Relaxed surfaces of Ti5N8Ge2 (R-3m)

Miller indices refer to the conventional cell with roughly a = 3.0 Å, c = 60.8 Å. A slab's termination, or an adsorbate's site, needn't be the most stable one. Unless it was free, the lattice is the bulk crystal's, which may come from another functional.

A (0001) slab (2 Ge, 8 N and 5 Ti atoms), relaxed in r2SCAN:
15
Lattice="3.0116 0 0 -1.5058 2.6082 0 0 0 31.7926" pbc="T T F"
N 0 0 7.346
Ge 0 1.739 7.943
N 0 1.739 9.799
Ti 1.506 0.869 10.881
N 0 0 12.127
Ti 0 1.739 13.309
N 1.506 0.869 14.628
Ti 0 1.739 15.896
N 0 0 17.165
Ti 0 1.739 18.484
N 1.506 0.869 19.665
Ti 0 0 20.912
N 0 1.739 21.994
Ge 0 1.739 23.85
N 1.506 0.869 24.447
